Relaxed structures from a DFT study of Gd in place of Hf at the 180° domain wall on (010) in polar orthorhombic (Pca21) HfO2

They can include metastable forms and reference structures, such as a clean host or a free molecule. Learned potentials proposed many of the starting structures, and made any amorphous part.

The defect with the wall at one place (GdHf55O112, charge -1), relaxed in r2SCAN+rVV10:
168
Lattice="5.0433 5.2312 0 -5.0433 5.2312 0 -0.0003 0.0004 35.0607" pbc="T T T"
O 1.181 1.244 0.231
O 1.181 6.475 0.231
O -1.34 6.598 0.231
O 3.703 6.598 0.231
Hf -0.039 2.793 1.15
Hf -2.561 5.049 1.15
Hf 2.483 5.049 1.15
Hf -0.039 8.024 1.15
O 1.835 3.278 2.106
O -0.686 4.564 2.106
O 4.357 4.564 2.106
O 1.836 8.509 2.106
O -0.677 1.945 2.876
O -3.199 5.897 2.876
O 1.845 5.897 2.876
O -0.677 7.176 2.876
Hf -0.02 0.172 3.837
Hf -0.02 5.403 3.837
Hf -2.542 7.67 3.837
Hf 2.501 7.67 3.837
O -1.281 3.845 4.78
O -3.802 3.997 4.779
O 1.241 3.997 4.78
O -1.281 9.076 4.78
O 1.234 1.383 5.199
O -1.287 6.459 5.199
O 3.756 6.459 5.199
O 1.234 6.614 5.199
Hf -0.025 2.785 6.162
Hf -2.547 5.056 6.162
Hf 2.497 5.057 6.162
Hf -0.025 8.016 6.162
O 1.816 3.295 7.124
O -0.706 4.546 7.125
O 4.338 4.547 7.123
O 1.816 8.526 7.123
O -0.713 1.927 7.854
O -3.236 5.915 7.853
O 1.808 5.916 7.852
O -0.714 7.157 7.852
Hf -0.032 0.168 8.847
Hf -0.032 5.399 8.847
Hf -2.555 7.673 8.847
Hf 2.489 7.675 8.847
O -1.286 3.839 9.786
O -3.806 4.003 9.781
O 1.236 4.004 9.783
O -1.287 9.068 9.78
O 1.221 1.384 10.197
O -1.301 6.454 10.193
O 3.742 6.458 10.193
O 1.221 6.617 10.194
Hf -0.034 2.785 11.176
Hf -2.556 5.056 11.179
Hf 2.491 5.057 11.176
Hf -0.034 8.018 11.175
O 1.809 3.292 12.12
O -0.716 4.544 12.132
O 4.342 4.558 12.11
O 1.808 8.521 12.122
O -0.739 7.146 12.845
O -0.727 1.925 12.856
O -3.254 5.906 12.864
O 1.786 5.917 12.854
Hf -0.059 0.161 13.868
Hf -0.05 5.408 13.861
Hf -2.585 7.668 13.857
Hf 2.474 7.674 13.862
O -1.321 9.075 14.707
O -1.31 3.854 14.793
O -3.828 3.986 14.793
O 1.21 3.991 14.778
O 1.202 1.368 15.226
O -1.315 6.484 15.209
O 3.716 6.473 15.189
O 1.207 6.615 15.203
Hf -0.046 2.799 16.191
Hf 2.456 5.05 16.176
Hf -2.549 5.058 16.19
Hf -0.056 8.032 16.175
O 4.262 4.537 16.979
O -0.667 4.613 17.102
O 1.789 3.299 17.163
O 1.754 8.584 17.194
O -0.787 2.041 17.855
O 1.837 5.916 17.908
O -3.047 5.953 17.893
O -0.639 7.232 17.945
Gd -0.028 0.122 18.849
Hf -0.03 5.409 18.875
Hf -2.537 7.677 18.902
Hf 2.484 7.677 18.906
O -1.267 3.88 19.825
O 1.231 4 19.845
O -3.745 3.91 19.943
O -1.329 9.007 19.957
O 1.298 1.417 20.328
O -1.261 6.446 20.272
O 1.224 6.567 20.277
O 3.708 6.558 20.362
Hf -0.02 2.791 21.208
Hf -2.529 5.054 21.22
Hf 2.506 5.055 21.222
Hf -0.001 7.996 21.234
O 1.832 3.309 22.228
O -0.676 4.561 22.198
O 4.386 4.569 22.201
O 1.852 8.517 22.245
O -0.646 1.963 23
O -3.18 5.889 22.986
O 1.851 5.895 22.982
O -0.676 7.178 22.984
Hf -0.012 0.179 23.904
Hf -0.018 5.406 23.907
Hf -2.549 7.666 23.906
Hf 2.513 7.662 23.918
O 1.206 3.868 24.868
O -1.312 3.979 24.862
O 3.729 3.975 24.855
O 1.21 9.096 24.87
O 1.241 1.372 25.32
O -1.281 6.47 25.318
O 3.765 6.465 25.325
O 1.238 6.598 25.317
Hf -0.066 2.792 26.215
Hf 2.456 5.048 26.213
Hf -2.589 5.051 26.213
Hf -0.068 8.023 26.211
O -1.943 3.28 27.193
O 3.101 3.28 27.193
O 0.579 4.56 27.197
O 0.577 9.793 27.196
O 0.557 1.95 27.968
O -1.966 5.893 27.968
O 3.077 5.892 27.968
O 0.556 7.181 27.965
Hf -0.099 0.174 28.9
Hf -0.098 5.406 28.9
Hf -2.62 7.668 28.9
Hf 2.422 7.668 28.899
O 1.169 3.851 29.864
O -1.352 3.991 29.862
O 3.691 3.991 29.863
O 1.169 9.082 29.863
O 1.159 1.234 30.293
O 1.159 6.466 30.293
O -1.362 6.609 30.294
O 3.681 6.608 30.293
Hf -0.1 2.789 31.221
Hf -2.621 5.054 31.22
Hf 2.422 5.054 31.221
Hf -0.1 8.02 31.221
O -1.968 3.282 32.188
O 3.076 3.282 32.188
O 0.554 4.561 32.188
O 0.554 9.792 32.188
O 0.557 1.951 32.962
O -1.964 5.892 32.962
O 3.079 5.892 32.962
O 0.557 7.182 32.962
Hf -0.088 0.178 33.908
Hf -0.088 5.409 33.908
Hf -2.609 7.664 33.908
Hf 2.434 7.664 33.907
O -1.309 3.861 34.835
O -3.831 3.982 34.835
O 1.212 3.982 34.835
O -1.309 9.092 34.835
